Relaxed surfaces of La2AgZn5 (Cmcm)

Miller indices refer to the conventional cell with roughly a = 4.5 Å, b = 16.8 Å, c = 9.2 Å. A slab's termination, or an adsorbate's site, needn't be the most stable one. Unless it was free, the lattice is the bulk crystal's, which may come from another functional.

A (132) slab with H added as an adsorbate (8 Ag, 1 H, 16 La and 40 Zn atoms), relaxed in RPBE with the first 32 atoms held:
65
Lattice="10.8748 0 0 -5.2716 11.6864 0 0 0 25.9672" pbc="T T F"
Zn 3.093 11.075 7.005
Zn -0.359 0.964 7.065
Zn -2.866 8.884 7.11
Ag 5.751 2.735 7.249
La 2.45 2.854 7.216
Zn 5.839 7.523 7.295
Zn 4.648 5.217 7.463
Zn 0.616 5.432 7.529
Zn -3.346 11.385 7.61
La 7.923 5.173 7.742
La 2.692 7.972 7.757
Zn 5.337 9.955 7.843
La -0.028 11.117 7.882
Ag -0.664 7.743 8.021
Zn 7.96 1.63 8.339
Zn -0.414 3.245 8.376
Zn 2.808 5.203 9.336
Zn 2.599 10.656 9.593
Zn 5.205 6.602 9.744
Ag 3.115 0.713 9.835
Zn 0.718 8.88 10.133
La -0.235 0.605 10.187
Zn 8.673 3.324 10.246
Zn 1.788 3.05 10.275
La -2.824 8.941 10.331
La 5.19 3.162 10.388
Zn 4.655 9.09 10.377
La -0.108 5.794 10.702
Ag 7.416 5.69 10.888
Zn 2.807 7.25 10.937
Zn 7.613 1.085 11.133
Zn -0.184 11.176 11.236
Zn 2.627 4.682 12.238
Zn 0.085 3.088 12.304
Zn -0.34 8.611 12.545
Ag 5.93 10.167 12.578
La 2.572 10.072 12.764
La 2.539 1.068 13.104
Zn 5.94 1.147 13.15
Zn -2.175 6.771 13.129
Zn 9.941 0.85 13.226
La 5.288 6.892 13.159
La 7.952 3.602 13.328
Zn 1.772 6.974 13.344
Ag 4.663 3.52 13.575
Zn -2.738 9.269 13.76
Zn -0.068 5.185 13.89
Zn -0.332 10.691 14.128
Zn 8.159 0.932 15.096
Zn -0.21 2.572 15.099
Ag 3.117 8.141 15.445
La 2.656 4.736 15.661
La -0.189 7.909 15.729
La 5.43 10.659 15.724
Zn 5.865 4.606 15.802
Zn 8.093 5.955 15.761
Zn 1.822 10.476 15.948
Zn -2.136 10.71 16
Ag 1.944 1.454 16.245
La 5.269 1.487 16.2
Zn 5.396 7.156 16.332
Zn -3.277 8.41 16.301
Zn 8.224 3.23 16.385
Zn -0.503 4.803 16.483
H 4.669 3.805 16.868

A (132) slab with H added as an adsorbate (8 Ag, 1 H, 16 La and 40 Zn atoms), relaxed in RPBE with the first 32 atoms held:
65
Lattice="10.8748 0 0 -5.2716 11.6864 0 0 0 25.9672" pbc="T T F"
Zn 3.093 11.075 7.005
Zn -0.359 0.964 7.065
Zn -2.866 8.884 7.11
Ag 5.751 2.735 7.249
La 2.45 2.854 7.216
Zn 5.839 7.523 7.295
Zn 4.648 5.217 7.463
Zn 0.616 5.432 7.529
Zn -3.346 11.385 7.61
La 7.923 5.173 7.742
La 2.692 7.972 7.757
Zn 5.337 9.955 7.843
La -0.028 11.117 7.882
Ag -0.664 7.743 8.021
Zn 7.96 1.63 8.339
Zn -0.414 3.245 8.376
Zn 2.808 5.203 9.336
Zn 2.599 10.656 9.593
Zn 5.205 6.602 9.744
Ag 3.115 0.713 9.835
Zn 0.718 8.88 10.133
La -0.235 0.605 10.187
Zn 8.673 3.324 10.246
Zn 1.788 3.05 10.275
La -2.824 8.941 10.331
La 5.19 3.162 10.388
Zn 4.655 9.09 10.377
La -0.108 5.794 10.702
Ag 7.416 5.69 10.888
Zn 2.807 7.25 10.937
Zn 7.613 1.085 11.133
Zn -0.184 11.176 11.236
Zn 0.118 3.071 12.299
Zn 2.626 4.678 12.253
Zn -0.345 8.612 12.541
Ag 5.931 10.147 12.585
La 2.579 10.069 12.762
La 2.534 0.995 13.1
Zn -2.185 6.788 13.055
Zn 9.952 0.842 13.23
Zn 5.966 1.142 13.188
La 5.27 6.863 13.151
La 8.022 3.598 13.341
Zn 1.763 6.991 13.328
Ag 4.603 3.456 13.644
Zn -0.094 5.22 13.767
Zn -2.777 9.209 13.826
Zn -0.336 10.661 14.134
Zn 8.167 0.921 15.105
Zn -0.192 2.481 15.135
Ag 3.132 8.118 15.44
Zn 7.877 6.063 15.544
La 2.384 4.754 15.634
La -0.211 7.831 15.727
La 5.434 10.658 15.725
Zn 5.741 4.558 15.826
Zn 1.811 10.422 15.913
Zn -2.143 10.674 16.023
Ag 2.005 1.438 16.241
La 5.288 1.376 16.229
Zn -0.828 4.737 16.236
Zn 5.387 7.1 16.352
Zn 7.973 3.213 16.488
Zn -3.288 8.421 16.46
H 0.459 5.707 16.922

A (132) slab (8 Ag, 16 La and 40 Zn atoms), relaxed in RPBE with the first 32 atoms held:
64
Lattice="10.8748 0 0 -5.2716 11.6864 0 0 0 25.9672" pbc="T T F"
Zn 3.093 11.075 7.005
Zn -0.359 0.964 7.065
Zn -2.866 8.884 7.11
Ag 5.751 2.735 7.249
La 2.45 2.854 7.216
Zn 5.839 7.523 7.295
Zn 4.648 5.217 7.463
Zn 0.616 5.432 7.529
Zn -3.346 11.385 7.61
La 7.923 5.173 7.742
La 2.692 7.972 7.757
Zn 5.337 9.955 7.843
La -0.028 11.117 7.882
Ag -0.664 7.743 8.021
Zn 7.96 1.63 8.339
Zn -0.414 3.245 8.376
Zn 2.808 5.203 9.336
Zn 2.599 10.656 9.593
Zn 5.205 6.602 9.744
Ag 3.115 0.713 9.835
Zn 0.718 8.88 10.133
La -0.235 0.605 10.187
Zn 8.673 3.324 10.246
Zn 1.788 3.05 10.275
La -2.824 8.941 10.331
La 5.19 3.162 10.388
Zn 4.655 9.09 10.377
La -0.108 5.794 10.702
Ag 7.416 5.69 10.888
Zn 2.807 7.25 10.937
Zn 7.613 1.085 11.133
Zn -0.184 11.176 11.236
Zn 2.658 4.698 12.228
Zn 0.126 3.091 12.334
Zn -0.339 8.621 12.531
Ag 5.931 10.169 12.578
La 2.581 10.075 12.767
La 2.552 1.012 13.085
Zn -2.184 6.781 13.078
La 5.289 6.914 13.138
Zn 9.954 0.852 13.226
Zn 5.958 1.131 13.191
La 7.975 3.578 13.278
Zn 1.744 6.988 13.331
Ag 4.631 3.468 13.638
Zn -2.742 9.254 13.748
Zn -0.135 5.216 13.869
Zn -0.339 10.669 14.131
Zn 8.168 0.942 15.099
Zn -0.236 2.554 15.135
Ag 3.122 8.128 15.441
La 2.491 4.749 15.575
Zn 8 5.948 15.592
La -0.222 7.908 15.714
La 5.418 10.67 15.725
Zn 5.812 4.523 15.85
Zn 1.838 10.45 15.933
Zn -2.172 10.669 16.01
La 5.292 1.353 16.242
Ag 1.977 1.451 16.209
Zn -3.351 8.367 16.243
Zn 8.089 3.237 16.401
Zn -0.639 4.81 16.448
Zn 5.342 7.027 16.358

A (132) slab with Cl added as an adsorbate (8 Ag, 1 Cl, 16 La and 40 Zn atoms), relaxed in RPBE with the first 32 atoms held:
65
Lattice="10.8748 0 0 -5.2716 11.6864 0 0 0 25.9672" pbc="T T F"
Zn 3.093 11.075 7.005
Zn -0.359 0.964 7.065
Zn -2.866 8.884 7.11
Ag 5.751 2.735 7.249
La 2.45 2.854 7.216
Zn 5.839 7.523 7.295
Zn 4.648 5.217 7.463
Zn 0.616 5.432 7.529
Zn -3.346 11.385 7.61
La 7.923 5.173 7.742
La 2.692 7.972 7.757
Zn 5.337 9.955 7.843
La -0.028 11.117 7.882
Ag -0.664 7.743 8.021
Zn 7.96 1.63 8.339
Zn -0.414 3.245 8.376
Zn 2.808 5.203 9.336
Zn 2.599 10.656 9.593
Zn 5.205 6.602 9.744
Ag 3.115 0.713 9.835
Zn 0.718 8.88 10.133
La -0.235 0.605 10.187
Zn 8.673 3.324 10.246
Zn 1.788 3.05 10.275
La -2.824 8.941 10.331
La 5.19 3.162 10.388
Zn 4.655 9.09 10.377
La -0.108 5.794 10.702
Ag 7.416 5.69 10.888
Zn 2.807 7.25 10.937
Zn 7.613 1.085 11.133
Zn -0.184 11.176 11.236
Zn 0.093 3.076 12.289
Zn 2.616 4.679 12.278
Zn -0.343 8.606 12.556
Ag 5.931 10.147 12.589
La 2.567 10.082 12.756
La 2.523 1.003 13.097
Zn -2.166 6.785 13.051
La 5.265 6.866 13.122
Zn 9.926 0.837 13.203
Zn 5.937 1.139 13.194
La 7.983 3.592 13.287
Zn 1.789 7.012 13.352
Ag 4.588 3.465 13.67
Zn -0.008 5.235 13.791
Zn -2.792 9.197 13.855
Zn -0.358 10.655 14.136
Zn 8.153 0.949 15.084
Zn -0.173 2.492 15.068
Ag 3.197 8.199 15.371
Zn 7.829 6.187 15.478
La 5.441 10.697 15.721
Zn 5.746 4.612 15.818
La 2.428 4.81 15.776
La -0.179 7.871 15.808
Zn 1.801 10.474 15.875
Zn -2.152 10.704 16.025
Zn -1.024 4.724 16.053
La 5.247 1.377 16.239
Ag 2.002 1.474 16.22
Zn 5.432 7.172 16.314
Zn 7.858 3.171 16.46
Zn -3.269 8.486 16.564
Cl 1.353 6.43 17.844

A (132) slab with Cl added as an adsorbate (8 Ag, 1 Cl, 16 La and 40 Zn atoms), relaxed in RPBE with the first 32 atoms held:
65
Lattice="10.8748 0 0 -5.2716 11.6864 0 0 0 25.9672" pbc="T T F"
Zn 3.093 11.075 7.005
Zn -0.359 0.964 7.065
Zn -2.866 8.884 7.11
Ag 5.751 2.735 7.249
La 2.45 2.854 7.216
Zn 5.839 7.523 7.295
Zn 4.648 5.217 7.463
Zn 0.616 5.432 7.529
Zn -3.346 11.385 7.61
La 7.923 5.173 7.742
La 2.692 7.972 7.757
Zn 5.337 9.955 7.843
La -0.028 11.117 7.882
Ag -0.664 7.743 8.021
Zn 7.96 1.63 8.339
Zn -0.414 3.245 8.376
Zn 2.808 5.203 9.336
Zn 2.599 10.656 9.593
Zn 5.205 6.602 9.744
Ag 3.115 0.713 9.835
Zn 0.718 8.88 10.133
La -0.235 0.605 10.187
Zn 8.673 3.324 10.246
Zn 1.788 3.05 10.275
La -2.824 8.941 10.331
La 5.19 3.162 10.388
Zn 4.655 9.09 10.377
La -0.108 5.794 10.702
Ag 7.416 5.69 10.888
Zn 2.807 7.25 10.937
Zn 7.613 1.085 11.133
Zn -0.184 11.176 11.236
Zn 0.115 3.09 12.324
Zn 2.62 4.666 12.262
Zn -0.338 8.622 12.55
Ag 5.937 10.16 12.584
La 2.571 10.074 12.76
La 2.551 1.011 13.086
Zn -2.17 6.784 13.076
La 5.257 6.89 13.129
Zn 9.939 0.854 13.223
Zn 5.949 1.149 13.178
La 7.979 3.586 13.283
Zn 1.765 6.976 13.345
Ag 4.6 3.468 13.646
Zn -2.755 9.232 13.816
Zn -0.087 5.21 13.887
Zn -0.316 10.69 14.141
Zn 8.173 0.963 15.104
Zn -0.227 2.599 15.108
Ag 3.134 8.139 15.431
Zn 5.951 4.725 15.579
Zn 8.118 6.085 15.608
La 2.569 4.716 15.74
La -0.148 7.949 15.747
La 5.435 10.653 15.726
Zn 1.853 10.499 15.941
Zn -2.11 10.725 16.005
Ag 1.885 1.393 16.203
La 5.265 1.494 16.279
Zn 5.452 7.221 16.297
Zn 8.187 3.285 16.36
Zn -0.592 4.859 16.457
Zn -3.219 8.457 16.463
Cl 3.844 3.376 17.971

A (132) slab with OH added as an adsorbate (8 Ag, 1 H, 16 La, 1 O and 40 Zn atoms), relaxed in RPBE with the first 32 atoms held:
66
Lattice="10.8748 0 0 -5.2716 11.6864 0 0 0 25.9672" pbc="T T F"
Zn 3.093 11.075 7.005
Zn -0.359 0.964 7.065
Zn -2.866 8.884 7.11
Ag 5.751 2.735 7.249
La 2.45 2.854 7.216
Zn 5.839 7.523 7.295
Zn 4.648 5.217 7.463
Zn 0.616 5.432 7.529
Zn -3.346 11.385 7.61
La 7.923 5.173 7.742
La 2.692 7.972 7.757
Zn 5.337 9.955 7.843
La -0.028 11.117 7.882
Ag -0.664 7.743 8.021
Zn 7.96 1.63 8.339
Zn -0.414 3.245 8.376
Zn 2.808 5.203 9.336
Zn 2.599 10.656 9.593
Zn 5.205 6.602 9.744
Ag 3.115 0.713 9.835
Zn 0.718 8.88 10.133
La -0.235 0.605 10.187
Zn 8.673 3.324 10.246
Zn 1.788 3.05 10.275
La -2.824 8.941 10.331
La 5.19 3.162 10.388
Zn 4.655 9.09 10.377
La -0.108 5.794 10.702
Ag 7.416 5.69 10.888
Zn 2.807 7.25 10.937
Zn 7.613 1.085 11.133
Zn -0.184 11.176 11.236
Zn 0.088 3.075 12.284
Zn 2.612 4.673 12.282
Zn -0.348 8.603 12.565
Ag 5.931 10.146 12.591
La 2.562 10.085 12.752
La 2.522 0.999 13.11
Zn -2.166 6.784 13.052
La 5.267 6.861 13.118
Zn 9.921 0.839 13.202
Zn 5.926 1.137 13.2
La 7.975 3.593 13.286
Zn 1.802 7.017 13.345
Ag 4.584 3.477 13.688
Zn 0 5.231 13.784
Zn -2.808 9.182 13.884
Zn -0.355 10.641 14.152
Zn 8.144 0.94 15.083
Zn -0.179 2.486 15.076
Ag 3.241 8.238 15.347
Zn 7.81 6.217 15.477
La 5.452 10.696 15.721
La 2.389 4.868 15.823
La -0.113 7.826 15.847
Zn 5.73 4.621 15.857
Zn 1.807 10.472 15.909
Zn -1.075 4.714 16.025
Zn -2.145 10.698 16.046
La 5.236 1.374 16.241
Ag 1.992 1.475 16.248
Zn 5.439 7.191 16.344
Zn 7.829 3.157 16.467
Zn -3.242 8.49 16.63
O 1.419 6.494 17.254
H 1.971 6.962 17.905
